Relaxed structures from a DFT study of Tl on Al's site at the intrinsic stacking fault on (111) in AlSb (F-43m)

They can include metastable forms, forms that only their symmetry keeps from distorting, and reference structures, such as a clean host or a free molecule. Many lattices were held, and may come from another functional. Learned potentials proposed many of the starting structures, and made any amorphous part.

A periodic cell with the fault and a point defect at one site (95 Al, 96 Sb and 1 Tl atoms), relaxed in r2SCAN:
192
Lattice="13.1117 -7.5701 0 0 15.1401 0 0 0 28.5801" pbc="T T T"
Sb 6.554 -3.783 2.66
Sb 10.925 -3.784 2.66
Sb 4.37 0.001 2.661
Sb 8.741 0 2.663
Sb 2.186 3.785 2.661
Sb 6.557 3.786 2.66
Sb 10.927 3.785 2.661
Sb 0 7.569 2.66
Sb 4.371 7.571 2.663
Sb 8.74 7.572 2.66
Sb 2.184 11.355 2.661
Sb -0.001 0.001 2.823
Al 8.739 -5.045 3.553
Al 2.205 -1.273 3.587
Al 6.555 -1.26 3.554
Al 10.927 -1.261 3.554
Al -0.001 2.549 3.586
Al 4.372 2.525 3.553
Al 8.742 2.524 3.554
Al 2.186 6.308 3.554
Al 6.556 6.309 3.554
Al 10.904 6.297 3.586
Al 0 10.092 3.553
Al 4.37 10.094 3.554
Sb 8.741 -5.046 6.229
Sb 6.557 -1.263 6.231
Sb 10.927 -1.26 6.231
Sb 4.37 2.523 6.229
Sb 8.739 2.523 6.231
Sb 2.184 6.31 6.231
Sb 6.555 6.307 6.231
Sb 0 10.094 6.229
Sb 4.372 10.094 6.231
Sb 2.199 -1.269 6.258
Sb 0 2.539 6.257
Sb 10.913 6.301 6.257
Al 10.924 -6.307 7.126
Al 4.382 -2.529 7.139
Al 8.743 -2.523 7.121
Al 2.187 1.263 7.126
Al 6.555 1.26 7.121
Al 10.926 1.264 7.121
Al 4.369 5.047 7.121
Al 8.73 5.041 7.138
Al 0 5.06 7.139
Al 2.186 8.833 7.121
Al 6.557 8.83 7.121
Al 0 12.615 7.126
Sb 10.925 -6.307 9.8
Sb 4.376 -2.526 9.81
Sb 8.742 -2.523 9.796
Sb 2.186 1.263 9.8
Sb 6.556 1.261 9.796
Sb 10.926 1.262 9.796
Sb 4.37 5.047 9.796
Sb 8.736 5.044 9.809
Sb 0 5.054 9.809
Sb 2.186 8.833 9.796
Sb 6.556 8.831 9.796
Sb 0 12.616 9.8
Al 6.561 -3.788 10.7
Al 10.926 -3.784 10.695
Al 0 0 10.694
Al 4.372 0 10.695
Al 8.741 0 10.692
Al 2.186 3.786 10.695
Al 6.551 3.782 10.699
Al 10.926 3.784 10.695
Al 0 7.576 10.699
Al 4.371 7.57 10.692
Al 8.74 7.57 10.695
Al 2.186 11.354 10.695
Sb 6.558 -3.786 13.384
Sb 10.925 -3.785 13.381
Sb 0 0 13.38
Sb 4.371 0.001 13.381
Sb 8.741 0 13.379
Sb 2.186 3.785 13.381
Sb 6.554 3.784 13.384
Sb 10.927 3.784 13.381
Sb 0 7.573 13.384
Sb 4.371 7.57 13.379
Sb 8.741 7.571 13.381
Sb 2.185 11.354 13.381
Al 10.927 -6.309 14.28
Al 4.37 -2.523 14.276
Al 8.742 -2.522 14.281
Al 2.185 1.262 14.28
Al 6.556 1.26 14.281
Al 10.925 1.262 14.281
Al 0 5.046 14.275
Al 4.369 5.048 14.281
Al 8.741 5.047 14.275
Al 2.187 8.832 14.281
Al 6.555 8.83 14.281
Al 0 12.617 14.28
Sb 10.927 -6.308 16.966
Sb 4.368 -2.521 16.96
Sb 8.742 -2.522 16.966
Sb 2.185 1.262 16.966
Sb 6.557 1.262 16.966
Sb 10.926 1.262 16.966
Sb 0 5.044 16.96
Sb 4.371 5.048 16.966
Sb 8.744 5.049 16.959
Sb 2.186 8.832 16.966
Sb 6.556 8.832 16.966
Sb 0 12.618 16.966
Al 6.553 -3.782 17.852
Al 10.928 -3.784 17.857
Al 0.001 0.001 17.861
Al 4.371 0 17.857
Al 8.742 0.001 17.861
Al 2.185 3.786 17.857
Al 6.56 3.788 17.852
Al 10.927 3.786 17.857
Al 0.001 7.566 17.852
Al 4.371 7.571 17.861
Al 8.742 7.57 17.857
Al 2.186 11.356 17.857
Sb 6.546 -3.779 20.524
Sb 10.926 -3.785 20.53
Sb 0 0.001 20.535
Sb 4.369 0.001 20.531
Sb 8.741 0.001 20.535
Sb 2.185 3.784 20.531
Sb 6.565 3.791 20.523
Sb 10.927 3.786 20.53
Sb 0 7.56 20.524
Sb 4.371 7.571 20.535
Sb 8.742 7.571 20.53
Sb 2.184 11.356 20.531
Al 8.731 -5.04 21.405
Al 2.185 -1.261 21.425
Al 6.554 -1.259 21.423
Al 10.926 -1.264 21.423
Al 0 2.525 21.425
Al 4.381 2.53 21.405
Al 8.744 2.525 21.423
Al 2.186 6.306 21.423
Al 6.558 6.311 21.423
Al 10.926 6.309 21.425
Al 0 10.082 21.405
Al 4.368 10.095 21.423
Sb 8.722 -5.035 24.075
Sb 2.185 -1.261 24.102
Sb 6.552 -1.258 24.099
Sb 10.925 -1.265 24.099
Sb -0.001 2.525 24.102
Sb 4.388 2.534 24.075
Sb 8.745 2.525 24.099
Sb 2.187 6.305 24.099
Sb 6.559 6.312 24.099
Sb 10.925 6.309 24.101
Sb 0 10.073 24.075
Sb 4.366 10.096 24.099
Al 10.905 -6.296 24.958
Al 4.37 -2.522 24.993
Al 8.737 -2.52 24.989
Al 2.205 1.275 24.958
Al 6.56 1.265 24.99
Al 10.927 1.258 24.99
Al 0.001 5.048 24.993
Al 4.375 5.049 24.99
Al 8.741 5.047 24.993
Al 2.185 8.828 24.99
Al 6.551 8.835 24.989
Al -0.001 12.593 24.958
Sb 10.794 -6.231 27.615
Sb 2.319 1.34 27.614
Sb -0.001 12.464 27.615
Sb 4.365 -2.52 27.67
Sb 8.721 -2.508 27.666
Sb 10.923 1.238 27.667
Sb 6.579 1.271 27.667
Sb 0 5.042 27.67
Sb 4.39 5.062 27.667
Sb 8.745 5.05 27.67
Sb 2.189 8.808 27.667
Sb 6.533 8.842 27.666
Al 6.549 -3.78 28.564
Al 10.906 -3.752 28.563
Tl 0.002 0.001 28.562
Al 4.409 0.002 28.564
Al 8.742 0.001 28.566
Al 2.205 3.819 28.564
Al 6.563 3.789 28.564
Al 10.908 3.752 28.564
Al 0.001 7.564 28.564
Al 4.371 7.571 28.566
Al 8.703 7.572 28.563
Al 2.203 11.322 28.564
